Relaxed crystal structures

Al(OH)3 (P21/c), relaxed in r2SCAN+D4:
{"group": "P2_1/c", "cell": {"a": 4.819, "b": 8.617, "c": 5.042, "beta": 106.77}, "sites": [["Al", "4e", 0.0268, 0.1659, 0.0429], ["O", "4e", 0.1779, 0.6694, 0.1876], ["O", "4e", 0.2286, 0.5176, 0.6927], ["O", "4e", 0.2583, 0.1974, 0.8083], ["H", "4e", 0.2235, 0.5396, 0.8803], ["H", "4e", 0.3847, 0.1169, 0.7759], ["H", "4e", 0.3859, 0.6803, 0.2518]]}

LiOH (P4/nmm), relaxed in r2SCAN+D4:
{"group": "P4/nmm", "origin": 1, "cell": {"a": 3.501, "c": 4.206}, "sites": [["Li", "2a", 0, 0, 0], ["O", "2c", 0, 0.5, 0.2007], ["H", "2c", 0, 0.5, 0.4289]]}

Cd(OH)2 (P-3m1), relaxed in r2SCAN+D4:
{"group": "P-3m1", "cell": {"a": 3.507, "c": 4.597}, "sites": [["Cd", "1a", 0, 0, 0], ["O", "2d", "1/3", "2/3", 0.2402], ["H", "2d", "1/3", "2/3", 0.4499]]}

H2Si2O3 (R-3), relaxed in r2SCAN+D4:
{"group": "R-3", "cell": {"a": 8.931, "c": 14.865}, "sites": [["Si", "6c", 0, 0, 0.1818], ["Si", "18f", 0.2116, 0.8881, 0.0606], ["O", "18f", 0.1144, 0.9173, 0.1454], ["O", "18f", 0.3236, 0.0692, 0.0072], ["H", "6c", 0, 0, 0.2797], ["H", "18f", 0.3251, 0.8262, 0.0929]]}

H2Si2O3 (R-3m), relaxed in r2SCAN+D4:
{"group": "R-3m", "cell": {"a": 5.259, "c": 10.557}, "sites": [["H", "6c", 0, 0, 0.3563], ["Si", "6c", 0, 0, 0.2173], ["O", "9d", 0.5, 0, 0.5]]}

H2Si2O3 (P321), relaxed in r2SCAN+D4:
{"group": "P321", "cell": {"a": 5.032, "c": 4.625}, "sites": [["Si", "2d", "1/3", "2/3", 0.1177], ["O", "3e", 0.4088, 0, 0], ["H", "2d", "1/3", "2/3", 0.4348]]}

H2Si2O3 (Ccc2), relaxed in r2SCAN+D4:
{"group": "Ccc2", "cell": {"a": 5.342, "b": 13.714, "c": 5.007}, "sites": [["Si", "8d", 0.1633, 0.138, 0.304], ["O", "8d", 0.0738, 0.118, -0.0002], ["O", "4c", 0.25, 0.25, 0.342], ["H", "8d", 0.3723, 0.0729, 0.3667]]}

H2Si2O3 (R3m), relaxed in r2SCAN+D4:
{"group": "R3m", "cell": {"a": 5.27, "c": 13.089}, "sites": [["Si", "3a", 0, 0, 0.372], ["Si", "3a", 0, 0, 0.7056], ["O", "9b", 0.5, 0.5, -0.0037], ["H", "3a", 0, 0, 0.4839], ["H", "3a", 0, 0, 0.8182]]}

H2Si2O3 (C2), relaxed in r2SCAN+D4:
{"group": "C2", "cell": {"a": 13.997, "b": 4.653, "c": 5.252, "beta": 93.42}, "sites": [["H", "4c", 0.0472, 0, 0.2235], ["H", "4c", 0.1281, 0.1293, 0.7327], ["Si", "4c", 0.1242, 0.7877, 0.2274], ["Si", "4c", 0.1581, 0.431, 0.7335], ["O", "4c", 0.1143, 0.5935, 0.9716], ["O", "4c", 0.1175, 0.5786, 0.4713], ["O", "4c", 0.2259, 0.958, 0.2428]]}

H6Si4O5 (P321), relaxed in r2SCAN+D4:
{"group": "P321", "cell": {"a": 4.946, "c": 11.213}, "sites": [["Si", "2d", "1/3", "2/3", 0.0489], ["Si", "2d", "1/3", "2/3", 0.3362], ["O", "3e", 0.3973, 0, 0], ["O", "2d", "1/3", "2/3", 0.1915], ["H", "6g", 0.0493, 0.3855, 0.3802]]}

H4Si3O4 (P21), relaxed in r2SCAN+D4:
{"group": "P2_1", "cell": {"a": 10.881, "b": 4.835, "c": 5.228, "beta": 100.74}, "sites": [["Si", "2a", 0.1638, 0.7876, 0.3268], ["Si", "2a", 0.1114, 0.4479, 0.7937], ["Si", "2a", 0.3979, 0.0705, 0.1945], ["O", "2a", 0.1496, 0.59, 1.0755], ["O", "2a", 0.1812, 0.6024, 0.5876], ["O", "2a", 0.0389, 0.9763, 0.305], ["O", "2a", 0.2842, -0.0167, 0.3444], ["H", "2a", 0.15, 0.1571, 0.8175], ["H", "2a", 0.3896, 0.3706, 0.1396], ["H", "2a", 0.5196, 1.0071, 0.3634], ["H", "2a", 0.3862, 0.9155, -0.0536]]}

H4Si3O4 (P21), relaxed in r2SCAN+rVV10:
{"group": "P2_1", "cell": {"a": 10.8, "b": 4.77, "c": 5.227, "beta": 101.54}, "sites": [["Si", "2a", 0.166, 0.7876, 0.3328], ["Si", "2a", 0.1114, 0.4456, 0.7964], ["Si", "2a", 0.4003, 0.0695, 0.1971], ["O", "2a", 0.1499, 0.5879, 0.0803], ["O", "2a", 0.184, 0.5995, 0.5942], ["O", "2a", 0.0402, 0.9805, 0.3093], ["O", "2a", 0.2881, 0.9844, 0.3526], ["H", "2a", 0.1481, 0.1491, 0.8219], ["H", "2a", 0.3917, 0.3736, 0.1396], ["H", "2a", 0.5251, 0.0051, 0.3638], ["H", "2a", 0.3845, 0.9098, 0.949]]}

Yb(OH)2 (P-3m1), relaxed in r2SCAN+D4:
{"group": "P-3m1", "cell": {"a": 3.627, "c": 4.873}, "sites": [["Yb", "1a", 0, 0, 0], ["O", "2d", "1/3", "2/3", 0.2311], ["H", "2d", "1/3", "2/3", 0.4295]]}

H4Si3O4 (I-42d), relaxed in r2SCAN+D4:
{"group": "I-42d", "cell": {"a": 8.327, "c": 9.38}, "sites": [["Si", "4a", 0, 0, 0], ["Si", "8d", 0.2389, 0.25, 0.125], ["O", "16e", 0.1265, 0.0925, 0.1008], ["H", "16e", 0.338, 0.219, 0.2524]]}

H4Si3O4 (P21/c), relaxed in r2SCAN+D4:
{"group": "P2_1/c", "cell": {"a": 5.246, "b": 4.762, "c": 21.61, "beta": 87.66}, "sites": [["Si", "4e", 0.7619, 0.9305, 0.1685], ["Si", "4e", 0.2617, 0.5825, 0.1927], ["Si", "4e", 0.6965, 0.3107, 0.0494], ["O", "4e", 0.5173, 0.7274, 0.1633], ["O", "4e", 1.0161, 0.7416, 0.1675], ["O", "4e", 0.7391, 0.1105, 0.2323], ["O", "4e", 0.7768, 0.1426, 0.1113], ["H", "4e", 0.2564, 0.2875, 0.1737], ["H", "4e", 0.7609, 1.1382, -0.0061], ["H", "4e", 0.8373, 0.579, 0.0466], ["H", "4e", 0.4176, 0.3674, 0.052]]}
